Relaxed structures from a DFT study of an O vacancy near the interface of amorphous HfO2 on amorphous In3GaZn2O8

They can include metastable forms and reference structures, such as a clean host or a free molecule. Learned potentials proposed many of the starting structures, and made any amorphous part.

A reaction's end (Ga10H2Hf40In30O159Zn20), relaxed in r2SCAN:
261
Lattice="11 0 0 0 11 0 0 0 26.6804" pbc="T T T"
In 1.796 9.264 0.248
O 4.328 5.716 0.285
H 5.071 0.447 0.603
H 4.326 0.611 0.677
Ga 0.83 4.058 0.727
O 3.603 8.319 0.708
O 10.5 5.409 0.886
In 9.644 1.759 0.959
O 0.418 7.787 1.117
O 6.527 10.1 1.154
Zn 5.023 2.522 1.273
Zn 6.856 7.197 1.349
O 6.988 5.181 1.413
O 8.794 7.406 1.583
In 9.872 9.291 1.834
O 0.538 2.595 1.885
O 0.86 10.197 1.926
O 1.907 5.008 2.021
In 3.694 6.402 2.096
In 4.871 9.4 2.216
In 1.826 0.998 2.314
In 8.885 5.248 2.308
O 9.176 0.195 2.436
Zn 7.214 0.395 2.405
Ga 0.748 6.455 2.416
O 3.525 2.234 2.462
O 6.267 2.224 2.75
O 9.1 3.125 2.716
O 5.444 7.479 2.768
Zn 6.225 4.226 2.971
O 3.246 10.467 3.02
O 2.18 7.32 3.25
Zn 2.994 3.82 3.454
O 4.552 4.999 3.551
O 10.477 5.885 3.664
O 5.881 10.61 3.719
Zn 4.519 1.023 3.815
In 1.711 9.219 3.849
O 10.46 9.047 3.937
In 10.943 3.424 3.978
Zn 7.854 2.373 4.061
O 7.615 5.298 4.081
O 0.713 1.299 4.225
In 10.027 0.057 4.581
In 5.733 6.564 4.742
In 9.384 7.402 4.773
O 7.372 7.955 4.923
O 8.106 0.647 5.004
O 1.814 3.799 4.969
O 3.587 1.368 5.426
In 6.761 9.83 5.461
O 9.732 3.667 5.631
O 7.03 3.031 5.727
Ga 8.022 4.632 5.841
O 3.866 6.871 5.807
O 1.962 9.128 5.904
In 1.623 1.479 6.209
In 2.617 5.231 6.316
O 6.301 5.451 6.397
O 10.838 0.147 6.548
O 4.827 9.662 6.454
O 9.912 8.123 6.632
Ga 3.468 8.409 6.72
Ga 4.28 0.401 6.847
Zn 5.481 3.53 6.918
In 7.652 1.415 7.018
Zn 0.413 9.266 7.04
O 8.832 5.445 7.344
O 7.578 10.34 7.289
O 5.584 1.522 7.456
O 0.975 5.62 7.464
O 3.803 4.151 7.572
In 10.525 4.059 7.676
O 2.743 0.417 7.833
Ga 9.123 7.168 7.95
O 0.878 2.408 7.955
O 9.097 2.357 8.118
Zn 6.462 6.036 8.188
O 3.006 8.107 8.52
In 10.388 0.632 8.577
O 6.371 4.053 8.813
O 7.521 7.604 8.777
O 0.576 9.793 8.94
Zn 1.37 6.702 9.032
In 7.06 9.726 9.177
O 10.368 7.062 9.299
Zn 2.124 2.119 9.408
Zn 5.423 1.315 9.452
In 2.683 10.022 9.468
In 4.371 4.456 9.611
O 4.928 10.397 9.641
O 7.298 1.151 9.734
In 8.031 3.346 9.796
O 10.022 4.3 9.807
O 5.337 6.4 9.785
O 9.114 10.051 9.775
O 4.016 2.458 9.94
O 2.678 5.653 10.193
Ga 10.539 8.811 10.306
O 10.468 1.268 10.526
In 3.731 7.402 10.632
O 2.309 0.573 10.76
Ga 9.776 5.955 10.807
O 1.258 7.865 10.788
In 6.981 7.087 11.073
O 1.655 3.053 11.201
O 7.984 5.287 11.191
O 6.59 9.111 11.193
In 8.597 0.585 11.278
O 9.142 7.696 11.365
In 10.618 3.095 11.63
O 3.453 9.179 11.607
Ga 5.091 10.143 11.61
O 8.504 2.711 11.798
Zn 0.774 0.411 11.87
In 3.561 1.977 11.981
O 4.042 4.114 12.101
In 2.04 4.893 12.086
O 10.84 9.714 12.101
O 10.859 5.282 12.192
O 5.42 0.914 12.251
O 5.238 6.843 12.475
In 1.372 8.359 12.813
Zn 8.089 4.264 12.92
O 8.069 10.705 13.046
In 9.132 8.816 13.135
O 10.788 1.527 13.156
Ga 4.981 5.181 13.222
O 2.257 6.5 13.465
O 2.582 1.006 13.58
O 5.168 9.87 13.664
O 6.402 4.174 13.754
O 1.204 3.921 13.945
Zn 5.806 8.046 13.949
O 10.682 7.583 13.954
O 7.665 7.682 14.011
Hf 6.349 0.428 14.197
O 9.248 4.663 14.408
Hf 0.067 5.664 14.394
Zn 3.36 10.385 14.356
Zn 9.75 0.736 14.668
Hf 1.155 2.062 14.685
O 2.237 8.788 14.732
O 5.204 1.961 15.05
O 4.329 5.324 14.981
O 8.06 0.423 15.397
Hf 3.11 6.959 15.383
O 0.443 10.951 15.365
Zn 8.304 6.724 15.506
O 10.401 2.43 15.682
Hf 5.832 3.918 15.714
O 4.869 7.989 15.657
O 1.514 5.843 15.965
O 5.808 10.776 16.145
O 2.455 2.429 16.208
O 7.496 2.817 16.337
O 6.981 5.454 16.347
O 10.015 5.995 16.275
O 3.073 10.772 16.299
Hf 9.252 3.912 16.399
Hf 1.329 9.752 16.625
Hf 4.326 1.248 16.803
O 7.633 7.952 17.014
Hf 5.803 8.949 17.165
Hf 7.786 0.938 17.303
O 4.689 3.431 17.308
O 2.506 7.842 17.324
O 10.793 8.312 17.369
O 0.096 4.107 17.611
O 9.482 10.685 17.643
Hf 0.611 6.44 17.702
Hf 1.974 3.33 17.899
O 8.597 4.636 18.212
O 5.934 1.294 18.275
O 9.202 2.057 18.288
Hf 7.068 6.03 18.312
Hf 9.022 8.814 18.306
O 5.285 7.392 18.384
O 4.479 9.906 18.506
O 7.218 10.044 18.483
O 1.272 10.658 18.46
O 3.343 1.907 18.636
O 2.176 5.172 18.749
O 0.865 2.117 19.104
Hf 10.461 0.546 19.228
Hf 3.543 8.146 19.247
O 5.958 4.853 19.344
Hf 5.227 3.024 19.374
Hf 10.018 3.653 19.427
O 10.646 5.84 19.518
O 8.341 7.18 19.46
O 1.409 7.687 19.703
Hf 2.495 0.637 20.016
O 9.97 9.476 20.003
Hf 5.917 10.731 20
O 6.782 2.438 20.49
Hf 1.498 5.758 20.64
O 4.507 1.054 20.663
O 9.809 1.915 20.727
O 8.694 4.467 20.738
O 3.594 6.674 20.655
O 2.725 9.653 20.665
O 5.164 9.075 20.892
O 0.646 0.148 20.985
O 4.213 3.71 21.04
O 0.471 3.973 21.033
Hf 9.276 6.318 21.124
Hf 0.692 9.053 21.163
O 7.382 10.713 21.323
O 2.285 1.9 21.639
O 0.078 6.957 21.89
Hf 7.486 3.427 21.991
Hf 0.323 2.113 22.058
Hf 4.413 5.5 22.115
O 8.018 7.597 22.053
O 6.41 5.148 22.344
Hf 4.129 2.191 22.52
O 2.269 5.632 22.514
Hf 3.935 9.031 22.479
Hf 8.218 9.525 22.574
O 1.965 8.536 22.779
O 10.223 9.397 22.792
O 4.146 10.986 22.971
O 8.838 5.351 23.079
O 6.148 2.279 23.242
O 4.874 7.303 23.2
O 8.869 2.566 23.305
O 4.043 4.063 23.525
O 0.562 0.658 23.715
O 0.429 3.227 23.786
Hf 7.214 6.58 23.756
Hf 1.345 6.859 23.794
O 7.192 8.686 24.137
O 8.537 10.878 24.246
O 3.151 1.866 24.391
Hf 9.73 4.176 24.512
Hf 7.487 1.725 24.727
O 3.82 9.137 24.743
Hf 10.475 10.243 24.69
O 10.935 5.886 24.888
Hf 4.031 0.115 24.967
O 5.728 5.721 24.951
O 2.826 6.302 25.007
O 5.997 0.217 25.19
O 0.554 8.492 25.234
Hf 1.169 1.876 25.258
O 8.392 6.346 25.448
O 8.023 3.542 25.456
Hf 3.835 4.339 25.482
Hf 4.53 7.371 25.579
Hf 7.303 9.809 25.967
O 10.887 0.525 26.209
O 5.272 3.112 26.225
O 10.599 3.106 26.173
O 2.179 3.509 26.247
O 2.463 0.223 26.308
Zn 6.711 4.663 26.29
Hf 10.026 7.096 26.312
O 9.272 9.168 26.283
O 6.234 8.072 26.41
O 8 0.98 26.586

A reaction's end (Ga10H2Hf40In30O159Zn20), relaxed in r2SCAN:
261
Lattice="11 0 0 0 11 0 0 0 26.6804" pbc="T T T"
O 7.905 0.985 0.076
H 4.373 1.038 0.28
O 4.371 5.691 0.34
In 1.731 9.195 0.264
H 4.989 10.267 0.403
O 3.461 8.164 0.703
Ga 0.888 4.089 0.756
O 10.533 5.395 0.925
In 9.652 1.869 0.967
Zn 5.034 2.189 1.067
O 0.399 7.789 1.138
O 7.389 9.64 1.442
O 7.029 5.331 1.462
Zn 6.922 7.405 1.463
O 8.874 7.358 1.604
In 9.619 9.405 1.8
In 1.93 0.972 1.906
O 0.594 2.609 1.919
O 0.716 10.233 1.896
O 1.946 5.066 2.018
In 4.865 9.503 1.987
Zn 7.223 0.481 2.129
In 3.664 6.487 2.11
In 8.912 5.276 2.357
Ga 0.742 6.476 2.432
O 9.221 0.409 2.485
O 3.541 2.242 2.472
O 6.397 2.341 2.491
Zn 5.982 4.213 2.572
O 9.145 3.204 2.778
O 5.376 7.62 2.774
O 3.148 10.449 2.905
O 2.129 7.38 3.291
Zn 3.013 3.837 3.381
O 4.594 5.056 3.53
O 5.81 10.775 3.481
O 10.512 5.944 3.688
In 1.541 9.292 3.695
Zn 4.264 0.92 3.805
O 10.265 9.105 3.893
Zn 7.733 2.427 3.962
In 10.991 3.379 4.003
O 7.879 5.64 4.244
O 0.669 1.296 4.287
In 9.934 0.139 4.52
In 5.754 6.627 4.699
In 9.232 7.398 4.674
O 1.824 3.979 4.847
O 7.277 8.135 4.86
O 8 0.72 4.959
In 6.636 9.993 5.287
O 3.489 1.367 5.466
O 7.031 3.119 5.67
O 9.778 3.674 5.65
O 3.824 6.948 5.692
O 1.838 9.342 5.753
Ga 8.078 4.667 5.86
In 1.531 1.177 6.233
In 2.597 5.308 6.252
O 4.735 9.745 6.288
O 6.31 5.538 6.378
O 10.641 0.053 6.528
Ga 3.342 8.513 6.522
O 9.89 7.953 6.559
Ga 4.252 0.444 6.878
Zn 5.485 3.619 6.873
In 7.615 1.454 6.972
Zn 0.308 9.192 6.978
O 7.429 10.377 7.198
O 5.551 1.603 7.414
O 3.816 4.263 7.516
O 8.807 5.33 7.458
O 0.995 5.562 7.494
In 10.569 3.998 7.672
O 2.731 0.321 7.885
O 0.844 2.275 7.927
Ga 9.136 7.069 7.945
O 9.069 2.346 8.092
Zn 6.356 6.08 8.189
O 2.834 8.121 8.258
In 10.307 0.595 8.566
O 6.325 4.098 8.809
O 7.529 7.575 8.755
O 0.493 9.776 8.864
Zn 1.461 6.751 8.988
In 7.016 9.693 9.09
O 10.401 7.042 9.294
Zn 5.4 1.323 9.419
Zn 2.124 1.962 9.358
In 2.635 9.821 9.513
In 4.307 4.478 9.57
O 4.957 10.391 9.593
O 7.271 1.21 9.7
O 9.045 10.041 9.73
In 8.008 3.374 9.758
O 10.04 4.257 9.805
O 5.266 6.448 9.835
O 3.977 2.459 9.892
O 2.642 5.664 10.242
Ga 10.505 8.814 10.258
O 10.423 1.213 10.524
O 2.306 0.472 10.736
O 1.332 8.028 10.711
Ga 9.796 5.923 10.786
In 7.006 7.083 11.009
In 3.751 7.214 11.112
In 8.516 0.574 11.249
O 1.645 2.976 11.196
O 7.999 5.274 11.171
O 6.639 9.113 11.169
O 9.159 7.676 11.343
In 10.596 3.045 11.594
O 3.535 9.174 11.607
Ga 5.142 10.144 11.566
Zn 0.759 0.399 11.85
O 8.484 2.702 11.77
In 3.555 1.933 11.937
O 4.05 4.089 12.095
In 2.023 4.804 12.114
O 10.805 9.705 12.081
O 5.429 0.903 12.233
O 10.864 5.255 12.186
O 5.388 6.779 12.546
In 1.344 8.361 12.792
Zn 8.049 4.227 12.904
O 8.071 10.714 13.048
In 9.131 8.811 13.111
O 10.81 1.521 13.158
O 2.581 6.603 13.2
Ga 4.981 5.116 13.266
O 2.599 1.005 13.572
O 5.204 9.866 13.681
O 6.394 4.105 13.796
O 10.71 7.52 13.887
O 1.221 3.94 13.967
Zn 5.867 8.059 13.99
O 7.72 7.711 14.073
Hf 6.359 0.43 14.223
Zn 3.377 10.379 14.339
O 9.195 4.608 14.416
Hf 10.972 5.604 14.387
Zn 9.768 0.727 14.674
Hf 1.173 2.042 14.696
O 2.238 8.78 14.687
O 4.314 5.304 15.006
O 5.195 1.937 15.09
O 8.076 0.433 15.407
Hf 3.138 6.996 15.354
O 0.472 10.95 15.381
Zn 8.286 6.72 15.566
O 10.418 2.431 15.672
O 4.896 7.984 15.677
Hf 5.817 3.9 15.77
O 1.484 5.926 15.844
O 2.453 2.391 16.233
O 5.85 10.771 16.183
O 9.996 5.962 16.268
O 3.106 10.734 16.292
O 7.481 2.805 16.381
Hf 9.246 3.876 16.435
O 6.957 5.45 16.381
Hf 1.356 9.745 16.664
Hf 4.339 1.213 16.85
O 7.643 7.947 17.05
Hf 5.815 8.943 17.205
Hf 7.79 0.919 17.33
O 4.662 3.409 17.346
O 2.514 7.836 17.301
O 10.803 8.295 17.379
O 0.13 4.111 17.601
Hf 0.644 6.423 17.669
O 9.486 10.684 17.668
Hf 2.01 3.316 17.923
O 8.619 4.646 18.229
O 5.945 1.278 18.321
O 9.23 2.073 18.275
Hf 7.074 6.027 18.349
Hf 9.043 8.808 18.339
O 5.308 7.394 18.427
O 4.489 9.909 18.526
O 7.229 10.03 18.521
O 1.288 10.669 18.474
O 3.36 1.882 18.677
O 2.182 5.187 18.716
O 0.884 2.131 19.132
Hf 10.48 0.558 19.244
Hf 3.588 8.15 19.347
Hf 5.242 3.003 19.44
Hf 10.044 3.674 19.444
O 5.979 4.821 19.35
O 10.671 5.869 19.513
O 8.345 7.185 19.492
O 1.471 7.718 19.737
O 10.006 9.482 20.011
Hf 5.91 10.707 20.041
Hf 2.507 0.653 20.078
O 6.811 2.426 20.53
Hf 1.525 5.779 20.641
O 3.619 6.581 20.636
O 4.514 1.025 20.731
O 9.823 1.936 20.737
O 2.725 9.691 20.731
O 8.718 4.482 20.759
O 5.105 9.053 20.917
O 0.645 0.172 21.007
O 0.499 3.988 21.034
O 4.268 3.682 21.115
Hf 9.294 6.34 21.147
Hf 0.708 9.067 21.201
O 7.36 10.683 21.372
O 2.306 1.907 21.704
O 0.098 6.983 21.894
Hf 7.495 3.45 22.022
Hf 0.338 2.134 22.076
O 8.041 7.623 22.085
Hf 4.404 5.492 22.187
O 6.419 5.177 22.371
O 2.266 5.639 22.526
Hf 4.153 2.145 22.637
Hf 3.927 9.116 22.594
Hf 8.221 9.545 22.65
O 1.976 8.555 22.823
O 10.225 9.43 22.811
O 4.229 0.024 23.14
O 8.855 5.371 23.098
O 4.827 7.351 23.229
O 6.179 2.323 23.299
O 8.85 2.612 23.363
O 4.031 4.045 23.582
O 0.587 0.679 23.724
O 0.435 3.252 23.802
Hf 7.242 6.587 23.784
Hf 1.368 6.859 23.832
O 7.254 8.659 24.217
O 8.554 10.918 24.315
O 3.182 1.841 24.524
Hf 9.729 4.206 24.556
Hf 10.493 10.266 24.709
Hf 7.463 1.762 24.809
O 3.776 9.161 24.849
O 10.947 5.903 24.914
O 5.743 5.774 24.954
O 2.829 6.263 25.034
Hf 4.079 0.127 25.25
O 6.083 0.201 25.173
O 0.578 8.496 25.233
Hf 1.165 1.918 25.256
O 8.402 6.275 25.493
O 8.127 3.517 25.61
Hf 3.909 4.31 25.556
Hf 4.498 7.365 25.613
Hf 7.31 9.79 26.037
O 10.801 0.613 26.195
O 5.471 3.237 26.188
O 10.664 3.161 26.204
O 9.313 9.14 26.225
O 2.243 3.47 26.325
Zn 6.817 4.787 26.311
O 2.316 0.208 26.447
Hf 10.044 7.098 26.361
O 6.169 8.119 26.471

A reaction's end (Ga10H2Hf40In30O159Zn20), relaxed in r2SCAN:
261
Lattice="11 0 0 0 11 0 0 0 26.6804" pbc="T T T"
O 7.945 0.971 0.007
O 5.346 3.559 0.089
O 4.295 5.925 0.331
In 1.715 9.284 0.268
Ga 0.883 4.078 0.723
O 3.498 8.373 0.753
O 10.543 5.406 0.932
Zn 4.906 1.834 1.039
In 9.635 1.858 0.967
H 5.068 10.949 0.967
O 0.438 7.804 1.126
O 7.022 5.447 1.453
Zn 6.939 7.509 1.496
O 7.476 9.666 1.465
O 8.912 7.38 1.634
In 9.669 9.411 1.819
O 0.544 2.67 1.949
O 0.75 10.234 1.95
O 1.976 5.053 1.966
Zn 5.78 4.104 2.061
In 3.668 6.569 2.144
In 4.798 9.564 2.086
Zn 7.231 0.425 2.255
In 8.867 5.285 2.35
In 1.758 1.009 2.382
Ga 0.737 6.435 2.377
O 9.266 0.416 2.506
O 3.5 2.166 2.498
O 6.302 2.209 2.479
O 9.075 3.216 2.771
O 5.379 7.676 2.813
O 3.108 10.444 3.137
Zn 3.051 3.864 3.329
O 2.102 7.307 3.322
O 4.65 5.028 3.379
O 5.829 10.716 3.624
O 10.544 5.874 3.672
In 1.554 9.195 3.81
Zn 4.369 0.967 3.855
Zn 7.625 2.449 3.92
O 10.307 9.102 3.935
In 10.945 3.517 3.992
O 0.669 1.345 4.289
O 7.941 5.652 4.274
In 9.937 0.151 4.555
In 5.802 6.538 4.638
In 9.26 7.379 4.686
O 1.854 3.927 4.83
O 7.296 8.089 4.895
O 8.009 0.718 4.958
In 6.664 9.931 5.38
O 3.521 1.394 5.492
O 7.038 3.099 5.667
O 9.791 3.682 5.686
O 3.876 6.885 5.731
Ga 8.082 4.649 5.867
O 1.881 9.148 5.866
In 1.561 1.334 6.246
In 2.612 5.264 6.25
O 6.304 5.481 6.355
O 4.763 9.704 6.403
O 10.733 0.089 6.531
O 9.896 7.978 6.563
Ga 3.422 8.42 6.633
Ga 4.254 0.424 6.893
Zn 5.481 3.579 6.863
In 7.635 1.456 6.959
Zn 0.321 9.202 7.003
O 7.516 10.376 7.234
O 5.575 1.565 7.422
O 3.803 4.194 7.519
O 8.786 5.359 7.462
O 0.997 5.583 7.467
In 10.55 4.032 7.703
O 2.711 0.365 7.865
O 0.853 2.342 7.95
Ga 9.122 7.107 7.943
O 9.078 2.336 8.103
Zn 6.442 6.039 8.155
O 2.982 8.087 8.44
In 10.324 0.595 8.579
O 7.524 7.6 8.75
O 6.354 4.046 8.79
O 0.528 9.764 8.889
Zn 1.402 6.714 9.002
In 7.038 9.722 9.121
O 10.384 7.043 9.286
Zn 5.424 1.329 9.435
Zn 2.097 2.052 9.408
In 2.645 9.941 9.482
In 4.347 4.446 9.566
O 4.935 10.405 9.598
O 7.289 1.17 9.732
O 9.083 10.045 9.747
In 8.022 3.35 9.78
O 10.035 4.266 9.816
O 5.332 6.39 9.761
O 3.989 2.447 9.906
O 2.673 5.648 10.196
Ga 10.518 8.802 10.286
O 10.45 1.244 10.525
In 3.753 7.36 10.688
O 1.294 7.923 10.747
O 2.294 0.526 10.751
Ga 9.784 5.933 10.795
In 6.987 7.079 11.041
O 6.592 9.099 11.148
O 1.648 3.022 11.191
O 7.988 5.277 11.17
In 8.568 0.581 11.277
O 9.147 7.683 11.342
In 10.612 3.071 11.644
O 3.488 9.172 11.572
Ga 5.11 10.146 11.58
O 8.496 2.709 11.789
Zn 0.763 0.396 11.875
In 3.557 1.958 11.961
O 4.045 4.095 12.088
In 2.041 4.859 12.088
O 10.821 9.697 12.079
O 5.42 0.909 12.23
O 10.866 5.273 12.179
O 5.24 6.827 12.457
In 1.356 8.343 12.803
Zn 8.088 4.258 12.918
O 8.047 10.679 13.031
In 9.121 8.8 13.123
O 10.787 1.507 13.165
Ga 4.978 5.164 13.22
O 2.269 6.494 13.434
O 2.587 0.996 13.566
O 5.178 9.864 13.652
O 6.405 4.171 13.754
O 1.203 3.903 13.935
O 10.676 7.568 13.934
Zn 5.807 8.037 13.945
O 7.663 7.65 13.992
Hf 6.352 0.422 14.205
O 9.261 4.637 14.401
Hf 0.066 5.65 14.392
Zn 3.37 10.38 14.353
Zn 9.772 0.723 14.708
Hf 1.17 2.043 14.694
O 2.248 8.78 14.703
O 4.33 5.323 14.975
O 5.209 1.955 15.052
O 8.066 0.42 15.391
Hf 3.112 6.966 15.382
O 0.469 10.941 15.374
Zn 8.302 6.729 15.518
O 10.422 2.424 15.692
Hf 5.837 3.917 15.725
O 4.878 7.987 15.656
O 1.516 5.839 15.95
O 2.468 2.425 16.209
O 5.824 10.775 16.153
O 7.504 2.814 16.335
O 10.019 5.99 16.263
O 3.094 10.767 16.294
Hf 9.262 3.906 16.408
O 6.984 5.454 16.354
Hf 1.357 9.742 16.652
Hf 4.34 1.249 16.818
O 7.641 7.959 17.012
Hf 5.803 8.945 17.175
Hf 7.789 0.935 17.311
O 4.704 3.423 17.317
O 2.507 7.84 17.31
O 10.802 8.308 17.377
O 0.103 4.115 17.614
O 9.482 10.689 17.646
Hf 0.632 6.441 17.704
Hf 1.98 3.332 17.901
O 8.611 4.641 18.215
O 5.945 1.295 18.295
O 9.204 2.063 18.288
Hf 7.074 6.025 18.325
Hf 9.03 8.814 18.315
O 5.302 7.384 18.397
O 4.487 9.903 18.509
O 7.221 10.04 18.5
O 1.282 10.665 18.462
O 3.351 1.916 18.647
O 2.185 5.169 18.748
O 0.869 2.123 19.102
Hf 10.47 0.551 19.232
O 5.982 4.827 19.345
Hf 3.591 8.137 19.327
Hf 5.229 3.014 19.416
Hf 10.026 3.662 19.438
O 10.662 5.858 19.521
O 8.346 7.183 19.468
O 1.457 7.693 19.72
Hf 2.502 0.652 20.034
O 9.995 9.477 19.996
Hf 5.91 10.711 20.018
O 6.786 2.426 20.531
O 4.511 1.051 20.674
O 9.82 1.922 20.727
Hf 1.524 5.76 20.656
O 3.613 6.614 20.681
O 2.727 9.68 20.695
O 8.698 4.478 20.755
O 5.12 9.041 20.871
O 0.65 0.16 20.988
O 0.48 3.982 21.03
O 4.263 3.714 21.123
Hf 9.293 6.33 21.129
Hf 0.709 9.059 21.173
O 7.346 10.669 21.374
O 2.3 1.918 21.641
O 0.099 6.962 21.893
Hf 7.486 3.44 22.016
Hf 0.334 2.122 22.066
O 8.023 7.606 22.064
Hf 4.397 5.494 22.232
O 6.416 5.154 22.404
O 2.266 5.596 22.546
Hf 3.938 9.082 22.535
Hf 4.143 2.174 22.581
Hf 8.225 9.518 22.633
O 1.979 8.535 22.787
O 10.229 9.401 22.791
O 4.263 0.01 23.021
O 8.868 5.37 23.098
O 4.883 7.349 23.205
O 6.178 2.287 23.314
O 8.877 2.58 23.31
O 0.541 0.68 23.697
O 4.113 4.051 23.677
O 0.424 3.24 23.792
Hf 7.252 6.585 23.77
Hf 1.361 6.858 23.823
O 7.288 8.641 24.239
O 3.08 1.803 24.329
O 8.578 10.883 24.285
Hf 9.745 4.182 24.53
Hf 7.531 1.689 24.733
Hf 10.527 10.237 24.69
O 3.788 9.17 24.759
O 10.955 5.881 24.916
O 5.767 5.848 25.016
O 2.856 6.318 25.013
Hf 4.039 0.155 25.07
O 6.065 0.18 25.208
O 0.59 8.467 25.217
Hf 1.175 1.872 25.258
O 8.052 3.502 25.509
O 8.411 6.29 25.505
Hf 3.904 4.438 25.647
Hf 4.524 7.461 25.607
Hf 7.378 9.834 26.052
O 2.292 0.148 26.194
O 10.789 0.583 26.195
O 10.631 3.146 26.205
O 2.222 3.507 26.242
O 9.354 9.13 26.224
Zn 6.922 4.864 26.294
H 4.144 1.533 26.394
Hf 10.07 7.103 26.354
O 6.093 8.322 26.553
